Relaxed surfaces of Ge34Sb5 (P-1)

Miller indices refer to the conventional cell with roughly a = 7.0 Å, b = 8.1 Å, c = 35.5 Å, alpha = 90.0°, beta = 87.7°, gamma = 73.2°. A slab's termination, or an adsorbate's site, needn't be the most stable one. Unless it was free, the lattice is the bulk crystal's, which may come from another functional.

A (001) slab with H added as an adsorbate (68 Ge, 1 H and 10 Sb atoms), relaxed in RPBE with the first 70 atoms held:
79
Lattice="7.1404 0 0 2.3829 7.9119 0 0 0 48.1756" pbc="T T F"
Ge 0.738 1.304 5.686
Sb 3.515 1.126 5.869
Sb 4.859 5.115 5.951
Ge 2.86 6.813 6.471
Ge 4.592 2.944 7.578
Ge 5.93 7 7.612
Ge 6.984 2.15 7.955
Ge 8.258 6.197 8.164
Ge 8.185 3.944 9.324
Ge 6.982 0.151 9.503
Ge 3.437 3.279 9.775
Ge 4.642 7.33 9.777
Ge 3.475 1.15 11.139
Sb 4.449 5.184 11.419
Ge 7.095 4.424 11.582
Ge 5.817 0.359 11.721
Ge 7.015 2.245 12.892
Ge 8.508 6.07 12.964
Ge 2.245 1.497 13.322
Sb 3.464 3.608 14.54
Sb 4.444 6.956 14.499
Ge 5.898 2.554 15.15
Ge 7.105 6.482 15.063
Ge 5.804 0.388 16.462
Ge 7.032 4.383 16.476
Ge 3.428 7.611 16.937
Ge 2.247 3.643 16.963
Ge 2.262 1.478 18.248
Ge 3.44 5.453 18.253
Ge 4.637 0.764 18.669
Ge 5.821 4.728 18.665
Ge 5.821 2.571 19.981
Ge 7.014 6.519 19.987
Ge 1.055 1.848 20.429
Ge 2.249 5.805 20.44
Ge 2.249 3.645 21.743
Ge 3.439 7.604 21.744
Ge 4.627 2.925 22.18
Ge 5.818 6.885 22.179
Ge 4.625 0.768 23.496
Ge 5.815 4.728 23.495
Ge 7.003 0.049 23.931
Ge 8.193 4.008 23.932
Ge 1.053 1.848 25.236
Ge 2.247 5.805 25.246
Ge 3.429 1.133 25.688
Ge 4.622 5.082 25.694
Ge 4.621 2.925 27.01
Ge 5.806 6.889 27.006
Ge 7.002 2.2 27.422
Ge 8.18 6.175 27.427
Ge 7.014 0.042 28.739
Ge 8.196 4.01 28.713
Ge 3.411 3.27 29.2
Ge 4.639 7.265 29.214
Ge 4.544 5.099 30.526
Ge 3.337 1.171 30.613
Sb 6.979 4.045 31.135
Sb 5.998 0.697 31.176
Ge 8.197 6.156 32.354
Ge 1.934 1.583 32.712
Ge 3.427 5.408 32.784
Ge 4.625 7.294 33.955
Ge 3.348 3.229 34.094
Sb 5.994 2.469 34.257
Ge 6.968 6.503 34.537
Ge 5.8 0.323 35.899
Ge 7.006 4.374 35.9
Ge 3.461 7.502 36.172
Ge 2.258 3.709 36.351
Ge 2.129 1.445 37.521
Ge 3.478 5.483 37.686
Ge 4.5 0.789 38.02
Ge 5.855 4.709 38.098
Ge 0.732 1.096 39.589
Sb 5.603 2.557 39.722
Sb 6.925 6.606 39.705
Ge 2.503 6.504 39.812
H 1.572 1.487 40.854

A (001) slab with H added as an adsorbate (68 Ge, 1 H and 10 Sb atoms), relaxed in RPBE with the first 70 atoms held:
79
Lattice="7.1404 0 0 2.3829 7.9119 0 0 0 48.1756" pbc="T T F"
Ge 0.738 1.304 5.686
Sb 3.515 1.126 5.869
Sb 4.859 5.115 5.951
Ge 2.86 6.813 6.471
Ge 4.592 2.944 7.578
Ge 5.93 7 7.612
Ge 6.984 2.15 7.955
Ge 8.258 6.197 8.164
Ge 8.185 3.944 9.324
Ge 6.982 0.151 9.503
Ge 3.437 3.279 9.775
Ge 4.642 7.33 9.777
Ge 3.475 1.15 11.139
Sb 4.449 5.184 11.419
Ge 7.095 4.424 11.582
Ge 5.817 0.359 11.721
Ge 7.015 2.245 12.892
Ge 8.508 6.07 12.964
Ge 2.245 1.497 13.322
Sb 3.464 3.608 14.54
Sb 4.444 6.956 14.499
Ge 5.898 2.554 15.15
Ge 7.105 6.482 15.063
Ge 5.804 0.388 16.462
Ge 7.032 4.383 16.476
Ge 3.428 7.611 16.937
Ge 2.247 3.643 16.963
Ge 2.262 1.478 18.248
Ge 3.44 5.453 18.253
Ge 4.637 0.764 18.669
Ge 5.821 4.728 18.665
Ge 5.821 2.571 19.981
Ge 7.014 6.519 19.987
Ge 1.055 1.848 20.429
Ge 2.249 5.805 20.44
Ge 2.249 3.645 21.743
Ge 3.439 7.604 21.744
Ge 4.627 2.925 22.18
Ge 5.818 6.885 22.179
Ge 4.625 0.768 23.496
Ge 5.815 4.728 23.495
Ge 7.003 0.049 23.931
Ge 8.193 4.008 23.932
Ge 1.053 1.848 25.236
Ge 2.247 5.805 25.246
Ge 3.429 1.133 25.688
Ge 4.622 5.082 25.694
Ge 4.621 2.925 27.01
Ge 5.806 6.889 27.006
Ge 7.002 2.2 27.422
Ge 8.18 6.175 27.427
Ge 7.014 0.042 28.739
Ge 8.196 4.01 28.713
Ge 3.411 3.27 29.2
Ge 4.639 7.265 29.214
Ge 4.544 5.099 30.526
Ge 3.337 1.171 30.613
Sb 6.979 4.045 31.135
Sb 5.998 0.697 31.176
Ge 8.197 6.156 32.354
Ge 1.934 1.583 32.712
Ge 3.427 5.408 32.784
Ge 4.625 7.294 33.955
Ge 3.348 3.229 34.094
Sb 5.994 2.469 34.257
Ge 6.968 6.503 34.537
Ge 5.8 0.323 35.899
Ge 7.006 4.374 35.9
Ge 3.461 7.502 36.172
Ge 2.258 3.709 36.351
Ge 2.111 1.47 37.538
Ge 3.496 5.478 37.663
Ge 4.481 0.76 38.006
Ge 5.869 4.698 38.11
Ge 2.404 6.613 39.629
Ge 0.836 1.154 39.709
Sb 5.626 2.522 39.7
Sb 6.845 6.617 39.751
H 2.89 5.907 40.939

A (001) slab with OH added as an adsorbate (68 Ge, 1 H, 1 O and 10 Sb atoms), relaxed in RPBE with the first 70 atoms held:
80
Lattice="7.1404 0 0 2.3829 7.9119 0 0 0 48.1756" pbc="T T F"
Ge 0.738 1.304 5.686
Sb 3.515 1.126 5.869
Sb 4.859 5.115 5.951
Ge 2.86 6.813 6.471
Ge 4.592 2.944 7.578
Ge 5.93 7 7.612
Ge 6.984 2.15 7.955
Ge 8.258 6.197 8.164
Ge 8.185 3.944 9.324
Ge 6.982 0.151 9.503
Ge 3.437 3.279 9.775
Ge 4.642 7.33 9.777
Ge 3.475 1.15 11.139
Sb 4.449 5.184 11.419
Ge 7.095 4.424 11.582
Ge 5.817 0.359 11.721
Ge 7.015 2.245 12.892
Ge 8.508 6.07 12.964
Ge 2.245 1.497 13.322
Sb 3.464 3.608 14.54
Sb 4.444 6.956 14.499
Ge 5.898 2.554 15.15
Ge 7.105 6.482 15.063
Ge 5.804 0.388 16.462
Ge 7.032 4.383 16.476
Ge 3.428 7.611 16.937
Ge 2.247 3.643 16.963
Ge 2.262 1.478 18.248
Ge 3.44 5.453 18.253
Ge 4.637 0.764 18.669
Ge 5.821 4.728 18.665
Ge 5.821 2.571 19.981
Ge 7.014 6.519 19.987
Ge 1.055 1.848 20.429
Ge 2.249 5.805 20.44
Ge 2.249 3.645 21.743
Ge 3.439 7.604 21.744
Ge 4.627 2.925 22.18
Ge 5.818 6.885 22.179
Ge 4.625 0.768 23.496
Ge 5.815 4.728 23.495
Ge 7.003 0.049 23.931
Ge 8.193 4.008 23.932
Ge 1.053 1.848 25.236
Ge 2.247 5.805 25.246
Ge 3.429 1.133 25.688
Ge 4.622 5.082 25.694
Ge 4.621 2.925 27.01
Ge 5.806 6.889 27.006
Ge 7.002 2.2 27.422
Ge 8.18 6.175 27.427
Ge 7.014 0.042 28.739
Ge 8.196 4.01 28.713
Ge 3.411 3.27 29.2
Ge 4.639 7.265 29.214
Ge 4.544 5.099 30.526
Ge 3.337 1.171 30.613
Sb 6.979 4.045 31.135
Sb 5.998 0.697 31.176
Ge 8.197 6.156 32.354
Ge 1.934 1.583 32.712
Ge 3.427 5.408 32.784
Ge 4.625 7.294 33.955
Ge 3.348 3.229 34.094
Sb 5.994 2.469 34.257
Ge 6.968 6.503 34.537
Ge 5.8 0.323 35.899
Ge 7.006 4.374 35.9
Ge 3.461 7.502 36.172
Ge 2.258 3.709 36.351
Ge 2.125 1.447 37.526
Ge 3.468 5.487 37.687
Ge 4.496 0.793 38.019
Ge 5.842 4.705 38.095
Ge 0.692 1.057 39.605
Sb 5.581 2.566 39.728
Sb 6.955 6.593 39.681
Ge 2.532 6.421 39.877
O 1.599 1.631 41.106
H 2.197 0.931 41.421

A (001) slab with OH added as an adsorbate (68 Ge, 1 H, 1 O and 10 Sb atoms), relaxed in RPBE with the first 70 atoms held:
80
Lattice="7.1404 0 0 2.3829 7.9119 0 0 0 48.1756" pbc="T T F"
Ge 0.738 1.304 5.686
Sb 3.515 1.126 5.869
Sb 4.859 5.115 5.951
Ge 2.86 6.813 6.471
Ge 4.592 2.944 7.578
Ge 5.93 7 7.612
Ge 6.984 2.15 7.955
Ge 8.258 6.197 8.164
Ge 8.185 3.944 9.324
Ge 6.982 0.151 9.503
Ge 3.437 3.279 9.775
Ge 4.642 7.33 9.777
Ge 3.475 1.15 11.139
Sb 4.449 5.184 11.419
Ge 7.095 4.424 11.582
Ge 5.817 0.359 11.721
Ge 7.015 2.245 12.892
Ge 8.508 6.07 12.964
Ge 2.245 1.497 13.322
Sb 3.464 3.608 14.54
Sb 4.444 6.956 14.499
Ge 5.898 2.554 15.15
Ge 7.105 6.482 15.063
Ge 5.804 0.388 16.462
Ge 7.032 4.383 16.476
Ge 3.428 7.611 16.937
Ge 2.247 3.643 16.963
Ge 2.262 1.478 18.248
Ge 3.44 5.453 18.253
Ge 4.637 0.764 18.669
Ge 5.821 4.728 18.665
Ge 5.821 2.571 19.981
Ge 7.014 6.519 19.987
Ge 1.055 1.848 20.429
Ge 2.249 5.805 20.44
Ge 2.249 3.645 21.743
Ge 3.439 7.604 21.744
Ge 4.627 2.925 22.18
Ge 5.818 6.885 22.179
Ge 4.625 0.768 23.496
Ge 5.815 4.728 23.495
Ge 7.003 0.049 23.931
Ge 8.193 4.008 23.932
Ge 1.053 1.848 25.236
Ge 2.247 5.805 25.246
Ge 3.429 1.133 25.688
Ge 4.622 5.082 25.694
Ge 4.621 2.925 27.01
Ge 5.806 6.889 27.006
Ge 7.002 2.2 27.422
Ge 8.18 6.175 27.427
Ge 7.014 0.042 28.739
Ge 8.196 4.01 28.713
Ge 3.411 3.27 29.2
Ge 4.639 7.265 29.214
Ge 4.544 5.099 30.526
Ge 3.337 1.171 30.613
Sb 6.979 4.045 31.135
Sb 5.998 0.697 31.176
Ge 8.197 6.156 32.354
Ge 1.934 1.583 32.712
Ge 3.427 5.408 32.784
Ge 4.625 7.294 33.955
Ge 3.348 3.229 34.094
Sb 5.994 2.469 34.257
Ge 6.968 6.503 34.537
Ge 5.8 0.323 35.899
Ge 7.006 4.374 35.9
Ge 3.461 7.502 36.172
Ge 2.258 3.709 36.351
Ge 2.114 1.474 37.535
Ge 3.491 5.474 37.673
Ge 4.487 0.773 38.007
Ge 5.868 4.702 38.109
Ge 2.382 6.658 39.65
Ge 0.872 1.195 39.724
Sb 5.645 2.527 39.706
Sb 6.815 6.63 39.752
O 2.798 5.806 41.23
H 3.672 6.09 41.55

A (001) slab (68 Ge and 10 Sb atoms), relaxed in RPBE with the first 70 atoms held:
78
Lattice="7.1404 0 0 2.3829 7.9119 0 0 0 48.1756" pbc="T T F"
Ge 0.738 1.304 5.686
Sb 3.515 1.126 5.869
Sb 4.859 5.115 5.951
Ge 2.86 6.813 6.471
Ge 4.592 2.944 7.578
Ge 5.93 7 7.612
Ge 6.984 2.15 7.955
Ge 8.258 6.197 8.164
Ge 8.185 3.944 9.324
Ge 6.982 0.151 9.503
Ge 3.437 3.279 9.775
Ge 4.642 7.33 9.777
Ge 3.475 1.15 11.139
Sb 4.449 5.184 11.419
Ge 7.095 4.424 11.582
Ge 5.817 0.359 11.721
Ge 7.015 2.245 12.892
Ge 8.508 6.07 12.964
Ge 2.245 1.497 13.322
Sb 3.464 3.608 14.54
Sb 4.444 6.956 14.499
Ge 5.898 2.554 15.15
Ge 7.105 6.482 15.063
Ge 5.804 0.388 16.462
Ge 7.032 4.383 16.476
Ge 3.428 7.611 16.937
Ge 2.247 3.643 16.963
Ge 2.262 1.478 18.248
Ge 3.44 5.453 18.253
Ge 4.637 0.764 18.669
Ge 5.821 4.728 18.665
Ge 5.821 2.571 19.981
Ge 7.014 6.519 19.987
Ge 1.055 1.848 20.429
Ge 2.249 5.805 20.44
Ge 2.249 3.645 21.743
Ge 3.439 7.604 21.744
Ge 4.627 2.925 22.18
Ge 5.818 6.885 22.179
Ge 4.625 0.768 23.496
Ge 5.815 4.728 23.495
Ge 7.003 0.049 23.931
Ge 8.193 4.008 23.932
Ge 1.053 1.848 25.236
Ge 2.247 5.805 25.246
Ge 3.429 1.133 25.688
Ge 4.622 5.082 25.694
Ge 4.621 2.925 27.01
Ge 5.806 6.889 27.006
Ge 7.002 2.2 27.422
Ge 8.18 6.175 27.427
Ge 7.014 0.042 28.739
Ge 8.196 4.01 28.713
Ge 3.411 3.27 29.2
Ge 4.639 7.265 29.214
Ge 4.544 5.099 30.526
Ge 3.337 1.171 30.613
Sb 6.979 4.045 31.135
Sb 5.998 0.697 31.176
Ge 8.197 6.156 32.354
Ge 1.934 1.583 32.712
Ge 3.427 5.408 32.784
Ge 4.625 7.294 33.955
Ge 3.348 3.229 34.094
Sb 5.994 2.469 34.257
Ge 6.968 6.503 34.537
Ge 5.8 0.323 35.899
Ge 7.006 4.374 35.9
Ge 3.461 7.502 36.172
Ge 2.258 3.709 36.351
Ge 2.068 1.455 37.581
Ge 3.545 5.449 37.661
Ge 4.494 0.855 38
Ge 5.926 4.697 38.144
Ge 2.33 7 39.233
Sb 5.687 2.532 39.755
Sb 6.873 6.669 39.756
Ge 1.028 1.278 39.939
